Relaxed structures: C2/m Nb2Se(100) on Im-3m W(110)

3 cells of Nb2Se(100) on 13 of W(110), with [01-1] along [2-2-1]; the film is strained by +0.8% and −4.9% in the plane and +2.1% along its normal. The learned potential PET-MAD placed the film on the substrate, for up to three pairs of terminations. DFT then relaxed up to 6 Å on each side of the interface, with the rest of the substrate held and the rest of the film rigid, and the same atoms of each slab alone.

The interface (48 Nb, 24 Se and 78 W atoms), relaxed in r2SCAN+rVV10:
150
Lattice="-9.1188 2.5792 0 0.9119 -10.3168 0 0 0 40.32" pbc="T T F"
W -3.647 -9.024 7.455
W -0.911 -9.024 7.455
W -7.294 -6.445 7.455
W -4.559 -6.445 7.455
W -1.823 -6.445 7.455
W -8.206 -3.866 7.455
W -5.47 -3.866 7.455
W -2.735 -3.866 7.455
W 0.001 -3.866 7.455
W -6.382 -1.287 7.455
W -3.647 -1.287 7.455
W -0.911 -1.287 7.455
W -7.294 1.292 7.455
W -8.206 -7.736 9.606
W -5.47 -7.736 9.606
W -2.734 -7.736 9.606
W 0.001 -7.736 9.606
W -6.382 -5.157 9.606
W -3.646 -5.157 9.606
W -0.911 -5.157 9.606
W -7.294 -2.578 9.606
W -4.558 -2.578 9.606
W -1.822 -2.578 9.606
W -8.206 0.001 9.606
W -5.47 0.001 9.606
W -2.734 0.001 9.606
W -0.912 -9.027 11.834
W -7.295 -6.448 11.834
W -4.559 -6.448 11.834
W -1.824 -6.448 11.834
W -8.207 -3.869 11.834
W -5.471 -3.869 11.834
W -2.736 -3.869 11.834
W 0 -3.869 11.834
W -6.383 -1.29 11.834
W -3.647 -1.29 11.834
W -0.912 -1.29 11.834
W -7.295 1.29 11.834
W -4.559 1.29 11.834
W -5.478 -7.741 14.069
W -2.734 -7.736 14.057
W 0.004 -7.734 14.065
W -6.387 -5.155 14.069
W -3.652 -5.152 14.063
W -0.915 -5.149 14.069
W -7.302 -2.575 14.072
W -4.566 -2.571 14.066
W -1.821 -2.572 14.066
W -8.213 -0.002 14.078
W -5.48 0.004 14.068
W -2.728 -0.002 14.066
W -9.111 2.575 14.075
W -0.877 -9.021 16.285
W -4.568 -6.458 16.294
W -7.294 -6.445 16.322
W -1.839 -6.439 16.276
W -5.487 -3.862 16.294
W -8.219 -3.846 16.309
W -2.754 -3.842 16.294
W -0.015 -3.842 16.325
W -6.406 -1.289 16.319
W -3.637 -1.288 16.282
W -0.89 -1.291 16.332
W -7.305 1.295 16.337
W -4.556 1.269 16.277
W -2.682 -7.791 18.425
W -5.448 -7.766 18.49
W 0.002 -7.669 18.531
W -3.707 -5.158 18.48
W -1.02 -5.158 18.511
W -6.426 -5.15 18.462
W -7.338 -2.571 18.512
W -4.59 -2.525 18.474
W -5.433 0.041 18.457
W -2.615 0.023 18.48
W -8.144 -7.71 18.603
W -1.857 -2.578 18.589
W -8.236 -0.026 18.608
Nb -2.764 -6.765 20.81
Se -5.06 -5.476 20.762
Nb -3.117 -3.65 20.819
Nb -3.532 -0.426 20.825
Se -5.391 1.42 20.799
Se -5.375 -2.213 20.876
Nb -0.457 -8.644 20.984
Nb -0.96 -1.564 20.983
Nb -0.519 -4.94 21.076
Se -8.036 -0.465 21.538
Se -7.514 -7.44 21.633
Se -7.873 -4.084 21.716
Nb -5.197 -7.228 22.768
Nb -5.809 -0.39 22.83
Nb -5.526 -3.877 22.854
Nb -2.856 -8.757 23.144
Nb -3.133 -5.325 23.176
Nb -3.456 -1.94 23.196
Nb -0.897 -6.839 23.419
Nb -1.163 -3.361 23.393
Nb -1.518 0.054 23.377
Nb -7.975 -2.309 23.741
Nb -8.287 1.143 23.721
Nb -7.682 -5.787 23.751
Se -5.945 1.34 24.819
Se -5.346 -5.582 24.854
Se -5.654 -2.107 24.851
Nb -3.371 -7.117 25.628
Nb -3.674 -3.678 25.628
Nb -3.978 -0.239 25.628
Nb -0.988 -8.557 25.659
Nb -1.292 -5.118 25.659
Nb -1.596 -1.679 25.659
Se -8.002 -7.518 25.777
Se -8.306 -4.079 25.777
Se -8.61 -0.64 25.777
Se -4.995 -7.264 27.913
Se -5.299 -3.825 27.913
Se -5.603 -0.387 27.913
Nb -2.893 -8.806 28.036
Nb -3.197 -5.367 28.036
Nb -3.501 -1.928 28.036
Nb -0.815 -6.81 28.065
Nb -1.119 -3.371 28.065
Nb -1.423 0.068 28.065
Se -7.972 -5.802 28.867
Se -8.276 -2.363 28.867
Se -8.58 1.076 28.867
Nb -5.654 -5.584 29.94
Nb -5.958 -2.145 29.94
Nb -6.262 1.294 29.94
Nb -3.298 -7.092 30.241
Nb -3.602 -3.654 30.241
Nb -3.906 -0.215 30.241
Nb -0.979 -8.586 30.549
Nb -1.283 -5.147 30.549
Nb -1.587 -1.708 30.549
Nb -7.763 -7.522 30.892
Nb -8.067 -4.083 30.892
Nb -8.371 -0.644 30.892
Se -5.459 -7.295 32.041
Se -5.763 -3.856 32.041
Se -6.067 -0.417 32.041
Nb -3.433 -8.84 32.471
Nb -3.737 -5.401 32.471
Nb -4.041 -1.962 32.471
Nb -1.451 -6.904 32.83
Nb -1.755 -3.465 32.83
Nb -2.059 -0.027 32.83
Se 0.66 -8.44 32.917
Se 0.356 -5.001 32.917
Se 0.052 -1.562 32.917

The strained slab of C2/m Nb2Se(100) alone (48 Nb and 24 Se atoms), relaxed in r2SCAN+rVV10:
72
Lattice="-9.1188 2.5792 0 0.9119 -10.3168 0 0 0 25.6" pbc="T T F"
Se -4.832 -5.463 6.733
Se -5.136 -2.024 6.733
Se -5.44 1.415 6.733
Nb -2.717 -7.001 6.818
Nb -3.02 -3.562 6.818
Nb -3.325 -0.123 6.818
Nb -0.472 -8.505 7.133
Nb -0.776 -5.066 7.133
Nb -1.08 -1.627 7.133
Se -7.537 -7.466 7.597
Se -7.841 -4.027 7.597
Se -8.145 -0.588 7.597
Nb -5.232 -7.235 8.754
Nb -5.536 -3.796 8.754
Nb -5.84 -0.357 8.754
Nb -2.882 -8.739 9.091
Nb -3.186 -5.3 9.091
Nb -3.49 -1.861 9.091
Nb -0.905 -6.806 9.372
Nb -1.209 -3.367 9.372
Nb -1.513 0.072 9.372
Nb -7.658 -5.734 9.694
Nb -7.962 -2.295 9.694
Nb -8.266 1.144 9.694
Se -5.344 -5.517 10.786
Se -5.648 -2.078 10.786
Se -5.952 1.361 10.786
Nb -0.997 -8.524 11.612
Nb -3.38 -7.084 11.581
Nb -1.301 -5.086 11.612
Nb -3.683 -3.645 11.581
Nb -1.605 -1.647 11.612
Nb -3.987 -0.207 11.581
Se -8.011 -7.485 11.73
Se -8.315 -4.046 11.73
Se -8.619 -0.608 11.73
Se -5.004 -7.232 13.866
Se -5.308 -3.793 13.866
Se -5.612 -0.354 13.866
Nb -2.902 -8.774 13.989
Nb -0.824 -6.778 14.018
Nb -3.206 -5.335 13.989
Nb -1.128 -3.339 14.018
Nb -3.51 -1.896 13.989
Nb -1.432 0.1 14.018
Se -7.981 -5.77 14.82
Se -8.285 -2.331 14.82
Se -8.589 1.108 14.82
Nb -5.663 -5.552 15.893
Nb -5.967 -2.113 15.893
Nb -6.271 1.326 15.893
Nb -3.307 -7.06 16.194
Nb -3.611 -3.621 16.194
Nb -3.915 -0.182 16.194
Nb -0.988 -8.554 16.502
Nb -1.292 -5.115 16.502
Nb -1.596 -1.676 16.502
Nb -7.772 -7.489 16.846
Nb -8.076 -4.051 16.846
Nb -8.38 -0.612 16.846
Se -5.468 -7.263 17.994
Se -5.772 -3.824 17.994
Se -6.076 -0.385 17.994
Nb -3.442 -8.808 18.425
Nb -3.746 -5.369 18.425
Nb -4.05 -1.93 18.425
Nb -1.46 -6.872 18.783
Nb -1.764 -3.433 18.783
Nb -2.068 0.006 18.783
Se 0.651 -8.408 18.87
Se 0.347 -4.969 18.87
Se 0.043 -1.53 18.87
